Relaxed crystal structures

RbCaCl3 (Pnma), relaxed in r2SCAN:
{"group": "Pnma", "cell": {"a": 7.613, "b": 10.65, "c": 7.424}, "sites": [["Rb", "4c", 0.0521, 0.25, 0.4859], ["Ca", "4a", 0, 0, 0], ["Cl", "4c", 0.4859, 0.25, 0.5712], ["Cl", "8d", 0.2073, 0.5374, 0.7054]]}

RbCaCl3 (Cmcm), relaxed in r2SCAN:
{"group": "Cmcm", "cell": {"a": 4.099, "b": 13.77, "c": 10.344}, "sites": [["Rb", "4c", 0, 0.2547, 0.25], ["Ca", "4a", 0, 0, 0], ["Cl", "4c", 0, 0.9404, 0.25], ["Cl", "8f", 0, 0.6299, 0.0485]]}

CsMgCl3 (P63/mmc), relaxed in r2SCAN:
{"group": "P6_3/mmc", "cell": {"a": 7.303, "c": 6.182}, "sites": [["Cs", "2d", "1/3", "2/3", 0.75], ["Mg", "2a", 0, 0, 0], ["Cl", "6h", 0.1555, 0.311, 0.25]]}

CsSrCl3 (Pnma), relaxed in r2SCAN:
{"group": "Pnma", "cell": {"a": 8.026, "b": 11.267, "c": 7.873}, "sites": [["Cs", "4c", 0.0453, 0.25, 0.4887], ["Sr", "4a", 0, 0, 0], ["Cl", "4c", 0.4856, 0.25, 0.5663], ["Cl", "8d", 0.2097, 0.535, 0.7084]]}

KCaCl3 (R3c), relaxed in r2SCAN:
{"group": "R3c", "cell": {"a": 7.458, "c": 18.42}, "sites": [["K", "6a", 0, 0, 0.282], ["Ca", "6a", 0, 0, 0.0066], ["Cl", "18b", 0.417, 0.0096, 0.2506]]}

KSrCl3 (Pnma), relaxed in r2SCAN:
{"group": "Pnma", "cell": {"a": 7.922, "b": 10.774, "c": 7.438}, "sites": [["K", "4c", 0.0766, 0.25, 0.4719], ["Sr", "4a", 0, 0, 0], ["Cl", "4c", 0.4475, 0.25, 0.6285], ["Cl", "8d", 0.1962, 0.5674, 0.6898]]}

CsCaCl3 (P63/mmc), relaxed in r2SCAN:
{"group": "P6_3/mmc", "cell": {"a": 7.463, "c": 6.847}, "sites": [["Cs", "2d", "1/3", "2/3", 0.75], ["Ca", "2a", 0, 0, 0], ["Cl", "6h", 0.1635, 0.327, 0.25]]}

KCaCl3 (Cmcm), relaxed in r2SCAN:
{"group": "Cmcm", "cell": {"a": 4.056, "b": 13.433, "c": 10.146}, "sites": [["K", "4c", 0, 0.2538, 0.25], ["Ca", "4a", 0, 0, 0], ["Cl", "4c", 0, 0.9291, 0.25], ["Cl", "8f", 0, 0.6327, 0.0559]]}
